Relaxed structures from a DFT study of interstitial F in amorphous In-Ga-Zn oxide (In:Ga:Zn = 5:1:6)

They can include metastable forms and reference structures, such as a clean host or a free molecule. Learned potentials proposed many of the starting structures, and made any amorphous part.

A periodic cell (FGa6In30O90Zn36, charge -1), relaxed in r2SCAN:
163
Lattice="12.7801 0 0 0 12.7801 0 0 0 12.7801" pbc="T T T"
Zn 8.18 7.003 0.162
O 2.259 10.159 0.248
Zn 9.665 4.012 0.324
Zn 1.951 5.887 0.279
O 12.126 9.859 0.324
Zn 11.591 1.641 0.377
O 7.298 12.651 0.546
O 5.527 9.601 0.619
In 11.678 6.218 0.731
O 4.146 12.749 0.713
Zn 4.375 8.096 0.833
O 10.817 12.675 0.94
O 5.363 2.763 1.147
In 8.734 1.085 1.289
O 0.322 2.315 1.347
Zn 6.768 4.089 1.253
In 5.657 11.593 1.422
O 0.726 5.506 1.723
In 8.559 9.881 1.741
O 8.391 3.062 1.771
O 8.092 7.912 1.802
O 10.817 4.542 1.943
Zn 2.439 10.061 2.245
O 11.152 7.496 2.304
O 1.248 8.53 2.344
In 12.086 9.334 2.368
Zn 12.634 3.937 2.696
O 6.601 5.329 2.696
O 4.326 7.641 2.726
Zn 1.159 1.201 2.754
Ga 5.014 1.995 2.76
O 10.271 10.389 2.778
O 4.175 10.645 2.816
O 7.008 10.684 2.876
O 1.829 11.89 3.04
Zn 10.702 12.316 2.982
O 3.16 1.539 3.127
O 5.687 0.315 3.231
Zn 7.764 6.748 3.209
O 9.008 0.449 3.29
In 9.342 3.932 3.389
O 2.919 5.165 3.442
In 1.467 6.644 3.413
In 5.555 9.168 3.421
O 12.337 0.252 3.608
In 4.873 5.809 3.677
Ga 10.961 6.697 3.933
In 3.739 12.364 3.954
O 0.789 2.83 4.064
O 5.004 3.267 4.074
Zn 7.371 12.272 4.062
O 12.388 5.587 4.245
O 9.289 5.919 4.18
O 12.377 10.128 4.311
In 2.83 3.321 4.37
O 6.688 7.696 4.514
Ga 0.657 11.635 4.472
O 10.758 3.014 4.688
O 7.939 3.064 4.651
Zn 10.431 9.834 4.822
Zn 12.268 1.564 5.088
O 1.864 7.567 5.244
O 11.031 8 5.211
O 8.564 10.353 5.198
In 9.202 1.596 5.341
O 5.123 9.83 5.396
O 1.94 10.386 5.545
Zn 0.496 8.928 5.641
In 6.321 3.701 5.725
O 4.99 5.337 5.702
Zn 3.349 8.986 5.805
O 10.482 0.015 5.897
O 7.728 0.069 5.922
In 11.919 4.481 6.004
In 7.183 9.028 6
O 3.903 12.565 6.006
Zn 8.752 6.118 6.051
O 0.534 12.625 6.056
O 3.096 2.762 6.297
Ga 9.186 11.56 6.464
O 1.053 4.858 6.839
O 12.273 2.533 6.851
O 10.772 10.268 6.882
Zn 5.12 11.212 6.925
O 7.474 5.049 6.973
O 10.423 5.544 7.054
O 8.633 7.837 7.053
Zn 11.835 11.919 7.144
Zn 5.363 6.224 7.244
O 3.764 7.623 7.192
In 2.14 11.762 7.178
O 6.13 2.42 7.35
In 1.879 6.664 7.322
In 10.765 8.048 7.323
In 4.271 1.464 7.416
O 9.132 2.221 7.449
In 1.457 2.829 7.493
O 0.211 8.129 7.463
O 6.358 9.78 7.735
In 7.485 0.914 8.004
O 3.559 10.375 7.988
O 2.286 0.814 8.221
Zn 10.972 1.954 8.174
O 8.667 11.775 8.221
O 5.587 12.684 8.247
In 8.94 4.246 8.261
Zn 4.86 8.712 8.407
O 11.524 0.216 8.812
Zn 7.784 7.543 8.807
O 0.814 10.967 8.768
O 5.927 6.895 8.894
Zn 12.694 9.267 9.076
Zn 7.369 10.671 9.094
O 3.9 2.759 9.208
O 1.258 3.084 9.502
O 10.562 3.362 9.523
O 2.662 6.201 9.477
O 10.934 8.416 9.47
O 12.456 5.908 9.631
O 8.779 6.004 9.607
Zn 9.887 12.33 9.676
Zn 5.682 2.964 9.899
O 7.61 3.503 9.892
In 2.784 10.105 9.905
Zn 2.542 1.51 10.03
O 8.037 9.047 9.986
Zn 0.134 12.335 9.957
O 8.445 0.784 10.079
Zn 2.911 4.275 10.082
Zn 4.942 12.459 10.079
In 10.64 6.417 10.432
O 4.495 8.908 10.36
In 12.446 3.984 10.457
Zn 1.124 6.82 10.514
O 1.219 8.903 10.573
O 3.143 12.009 10.565
Zn 9.172 2.483 10.674
In 4.447 6.791 10.677
O 6.391 11.269 10.667
O 5.058 4.758 10.78
In 7.099 5.347 10.824
O 10.763 11.143 10.932
O 5.664 1.302 10.992
In 9.786 9.295 11.131
Zn 7.227 0.126 11.442
F 12.472 2.088 11.44
In 6.489 9.352 11.563
O 1.64 4.487 11.721
O 6.504 7.215 11.758
O 0.409 12.295 11.848
O 11.131 4.883 11.944
O 2.661 1.588 11.96
O 10.029 7.444 12.171
O 0.438 7.236 12.388
O 9.805 2.121 12.48
O 3.384 6.987 12.497
Ga 0.939 9.013 12.467
O 8.4 9.995 12.512
Ga 11.633 11.548 12.515
In 2.424 12.241 12.52
Zn 4.597 1.658 12.557
Zn 1.449 2.857 12.687
O 7.999 5.029 12.709

A periodic cell (FGa6In30O90Zn36, charge -1), relaxed in HSE06:
163
Lattice="12.7801 0 0 0 12.7801 0 0 0 12.7801" pbc="T T T"
Zn 8.202 7.014 0.149
Zn 9.67 4.026 0.338
Zn 1.983 5.877 0.283
O 12.139 9.862 0.337
O 2.243 10.167 0.264
Zn 11.584 1.637 0.378
O 7.28 12.676 0.545
O 5.535 9.605 0.599
In 11.72 6.201 0.74
O 4.14 12.717 0.701
Zn 4.43 8.064 0.845
O 10.824 12.672 0.92
O 5.369 2.752 1.156
In 8.707 1.108 1.288
O 0.329 2.304 1.343
Zn 6.77 4.095 1.271
In 5.655 11.581 1.417
O 0.75 5.502 1.734
In 8.549 9.857 1.744
O 8.397 3.076 1.793
O 8.165 7.885 1.808
O 10.835 4.534 1.948
O 11.195 7.471 2.309
Zn 2.435 10.068 2.256
O 1.247 8.529 2.388
In 12.086 9.319 2.367
Zn 12.653 3.925 2.688
O 6.557 5.356 2.683
O 4.357 7.651 2.741
Zn 1.156 1.194 2.76
Ga 5.016 1.996 2.769
O 10.268 10.375 2.757
O 4.181 10.652 2.822
O 7.006 10.676 2.863
Zn 10.7 12.316 2.949
O 3.168 1.539 3.129
O 1.838 11.891 3.073
O 5.681 0.312 3.225
Zn 7.745 6.746 3.214
O 9.01 0.459 3.265
In 9.371 3.928 3.397
In 1.446 6.636 3.433
O 2.906 5.168 3.48
In 5.546 9.188 3.455
O 12.336 0.235 3.606
In 4.85 5.811 3.674
Ga 10.951 6.694 3.94
In 3.742 12.371 3.95
Zn 7.377 12.292 4.035
O 0.803 2.822 4.06
O 5.005 3.254 4.088
O 9.287 5.909 4.175
O 12.377 5.589 4.266
O 12.367 10.125 4.3
In 2.838 3.307 4.369
O 6.718 7.745 4.511
Ga 0.649 11.628 4.48
O 10.763 3 4.689
O 7.957 3.08 4.654
Zn 10.419 9.839 4.799
Zn 12.27 1.56 5.079
O 10.996 8 5.216
O 8.56 10.361 5.208
In 9.198 1.61 5.349
O 1.84 7.558 5.253
O 5.108 9.82 5.412
Zn 0.486 8.93 5.637
O 1.915 10.382 5.571
In 6.338 3.71 5.721
O 5.03 5.349 5.679
Zn 3.329 8.997 5.836
O 10.472 0.032 5.889
O 7.733 0.086 5.905
In 11.917 4.469 6.01
In 7.201 9.033 6.011
O 3.887 12.568 5.997
Zn 8.777 6.102 6.067
O 0.534 12.621 6.056
O 3.078 2.768 6.298
Ga 9.176 11.586 6.45
O 12.286 2.531 6.849
O 1.034 4.864 6.864
O 10.764 10.292 6.869
Zn 5.106 11.215 6.923
O 7.486 5.033 6.978
O 10.408 5.462 7.054
O 8.64 7.834 7.061
Zn 11.823 11.947 7.135
Zn 5.324 6.23 7.238
O 3.728 7.608 7.203
In 2.136 11.772 7.18
O 6.123 2.404 7.312
In 1.846 6.67 7.313
In 10.742 8.139 7.32
In 4.266 1.475 7.401
O 9.124 2.212 7.456
In 1.455 2.838 7.497
O 0.187 8.127 7.46
O 6.355 9.778 7.722
In 7.477 0.917 7.991
O 3.545 10.367 7.975
O 2.303 0.82 8.216
Zn 10.975 1.962 8.171
O 8.655 11.784 8.205
O 5.582 12.696 8.233
In 8.938 4.235 8.265
Zn 4.862 8.704 8.401
O 11.512 0.216 8.813
Zn 7.782 7.53 8.818
O 0.82 10.96 8.762
O 5.915 6.913 8.873
Zn 12.705 9.254 9.079
Zn 7.364 10.669 9.079
O 3.895 2.791 9.192
O 1.24 3.092 9.497
O 10.566 3.356 9.532
O 2.667 6.208 9.49
O 10.925 8.428 9.458
O 8.786 5.997 9.617
O 12.452 5.917 9.662
Zn 9.877 12.328 9.668
Zn 5.67 2.979 9.924
O 7.614 3.507 9.894
In 2.788 10.087 9.886
Zn 0.116 12.308 9.95
Zn 2.555 1.54 10.019
O 8.039 9.056 9.979
O 8.435 0.779 10.074
Zn 2.883 4.292 10.066
Zn 4.945 12.453 10.065
In 10.637 6.431 10.431
O 4.485 8.896 10.351
In 12.434 3.993 10.459
Zn 1.134 6.815 10.534
O 1.224 8.909 10.578
O 3.152 11.973 10.551
Zn 9.169 2.472 10.673
In 4.466 6.787 10.674
O 6.391 11.262 10.657
O 5.098 4.777 10.781
In 7.123 5.339 10.841
O 10.749 11.138 10.94
O 5.645 1.301 10.985
In 9.771 9.302 11.124
Zn 7.209 0.125 11.435
F 12.463 2.1 11.445
In 6.495 9.357 11.555
O 1.634 4.48 11.727
O 6.531 7.226 11.737
O 0.413 12.278 11.837
O 2.664 1.565 11.949
O 11.137 4.905 11.953
O 10.042 7.467 12.145
O 0.472 7.241 12.413
O 9.789 2.134 12.498
O 3.44 6.951 12.508
Ga 0.939 9.024 12.467
O 8.395 9.978 12.521
Ga 11.639 11.539 12.511
In 2.435 12.221 12.486
Zn 4.601 1.634 12.574
Zn 1.452 2.834 12.673
O 8.005 5.034 12.716
